Relaxed structures: Fm-3m Ag(111) on P63/mmc Na3P(10-10)

6 cells of Ag(111) on 1 of Na3P(10-10), with [1-21] along [1-210]; the film is strained by +0.9% and −2.0% in the plane and +0.6% along its normal. The learned potential PET-MAD placed the film on the substrate, for up to three pairs of terminations. DFT then relaxed up to 6 Å on each side of the interface, with the rest of the substrate held and the rest of the film rigid, and the same atoms of each slab alone.

The interface (30 Ag, 36 Na and 12 P atoms), relaxed in r2SCAN+rVV10:
78
Lattice="4.8991 0 0 0 8.7345 0 0 0 50.4" pbc="T T F"
Na 0.002 6.554 7.068
Na 2.45 0.643 8.443
Na 2.448 3.714 8.443
P 2.451 6.546 8.52
P 0 2.18 9.714
Na 4.893 5.071 9.883
Na 0 8.023 9.89
Na 2.451 2.174 11.217
Na 2.447 6.537 11.316
Na 0 0.713 12.684
Na 0 3.655 12.684
P 0 6.551 12.684
P 2.45 2.184 14.098
Na 2.45 5.08 14.098
Na 2.45 8.022 14.098
Na 0 2.184 15.512
Na 0 6.551 15.512
Na 2.45 0.713 16.926
Na 2.45 3.655 16.926
P 2.45 6.551 16.926
P 0 2.184 18.341
Na 0 5.08 18.341
Na 0 8.022 18.341
Na 2.45 2.184 19.755
Na 2.45 6.551 19.755
Na 0 0.713 21.169
Na 0 3.655 21.169
P 0 6.551 21.169
P 2.45 2.184 22.583
Na 2.45 5.08 22.583
Na 2.45 8.022 22.583
Na 0 2.184 23.997
Na 0 6.551 23.997
Na 2.45 0.713 25.412
Na 2.45 3.655 25.412
P 2.45 6.551 25.412
Na 4.896 5.171 26.597
P 0.012 2.22 26.755
Na 0.009 8.145 27.182
Na 2.454 6.4 28.249
Na 2.471 1.835 28.36
Na 0.047 3.616 29.114
P 0 6.478 29.788
Na 4.884 0.743 31.03
Na 2.447 5.228 31.09
Na 2.433 7.966 31.122
P 2.43 2.316 31.256
Na 4.882 3.86 31.746
Ag 2.424 0.837 33.674
Ag 2.429 3.725 33.796
Ag 2.432 6.65 33.942
Ag 4.871 8.088 33.892
Ag 4.873 2.221 34.035
Ag 4.876 5.249 34.081
Ag 4.121 0.801 36.296
Ag 1.71 2.267 36.267
Ag 4.142 3.717 36.316
Ag 1.722 5.168 36.304
Ag 1.689 8.13 36.252
Ag 4.144 6.668 36.366
Ag 0.96 0.819 38.668
Ag 3.409 2.275 38.668
Ag 0.96 3.731 38.668
Ag 3.409 5.186 38.668
Ag 0.96 6.642 38.668
Ag 3.409 8.098 38.668
Ag 2.624 0.819 41.023
Ag 0.175 2.275 41.023
Ag 2.624 3.73 41.023
Ag 0.175 5.186 41.023
Ag 2.624 6.642 41.023
Ag 0.175 8.098 41.023
Ag 4.282 0.819 43.402
Ag 1.833 2.275 43.402
Ag 4.282 3.731 43.402
Ag 1.833 5.186 43.402
Ag 4.282 6.642 43.402
Ag 1.833 8.098 43.402

The slab of P63/mmc Na3P(10-10) alone (36 Na and 12 P atoms), relaxed in r2SCAN+rVV10:
48
Lattice="4.8991 0 0 0 8.7345 0 0 0 38.4" pbc="T T F"
Na 0.002 6.554 6.525
Na 2.45 0.643 7.901
Na 2.448 3.714 7.9
P 2.451 6.546 7.978
P 0 2.18 9.171
Na 4.893 5.071 9.341
Na 0 8.023 9.348
Na 2.451 2.174 10.675
Na 2.447 6.537 10.774
Na 0 0.713 12.141
Na 0 3.655 12.141
P 0 6.551 12.141
P 2.45 2.184 13.556
Na 2.45 5.08 13.556
Na 2.45 8.022 13.556
Na 0 2.184 14.97
Na 0 6.551 14.97
Na 2.45 0.713 16.384
Na 2.45 3.655 16.384
P 2.45 6.551 16.384
P 0 2.184 17.798
Na 0 5.08 17.798
Na 0 8.022 17.798
Na 2.45 2.184 19.213
Na 2.45 6.551 19.213
Na 0 0.713 20.627
Na 0 3.655 20.627
P 0 6.551 20.627
P 2.45 2.184 22.041
Na 2.45 5.08 22.041
Na 2.45 8.022 22.041
Na 0 2.184 23.455
Na 0 6.551 23.455
Na 2.45 0.713 24.869
Na 2.45 3.655 24.869
P 2.45 6.551 24.869
P 0 2.176 26.25
Na 0 5.074 26.262
Na 0.007 8.019 26.251
Na 2.452 2.13 27.637
Na 2.451 6.562 27.748
Na 0.01 3.661 29.047
Na 4.891 0.693 29.066
P 0.003 6.55 29.243
P 2.447 2.176 30.429
Na 2.463 5.006 30.506
Na 2.44 8.085 30.539
Na 0.001 2.187 31.875

The strained slab of Fm-3m Ag(111) alone (30 Ag atoms), relaxed in r2SCAN+rVV10:
30
Lattice="4.8991 0 0 0 8.7345 0 0 0 23.04" pbc="T T F"
Ag 2.441 0.814 6.793
Ag 4.891 2.27 6.793
Ag 2.441 3.725 6.793
Ag 4.89 5.181 6.793
Ag 2.441 6.637 6.793
Ag 4.891 8.092 6.793
Ag 4.117 0.812 9.153
Ag 1.667 2.268 9.153
Ag 4.116 3.724 9.154
Ag 1.667 5.179 9.153
Ag 4.117 6.635 9.154
Ag 1.667 8.091 9.154
Ag 0.905 0.813 11.521
Ag 3.354 2.268 11.521
Ag 0.905 3.724 11.521
Ag 3.354 5.18 11.521
Ag 0.905 6.636 11.521
Ag 3.354 8.091 11.521
Ag 2.569 0.812 13.877
Ag 0.12 2.268 13.877
Ag 2.569 3.724 13.877
Ag 0.12 5.18 13.877
Ag 2.569 6.635 13.877
Ag 0.12 8.091 13.877
Ag 4.227 0.813 16.256
Ag 1.778 2.268 16.256
Ag 4.227 3.724 16.256
Ag 1.778 5.18 16.256
Ag 4.227 6.636 16.256
Ag 1.778 8.091 16.256
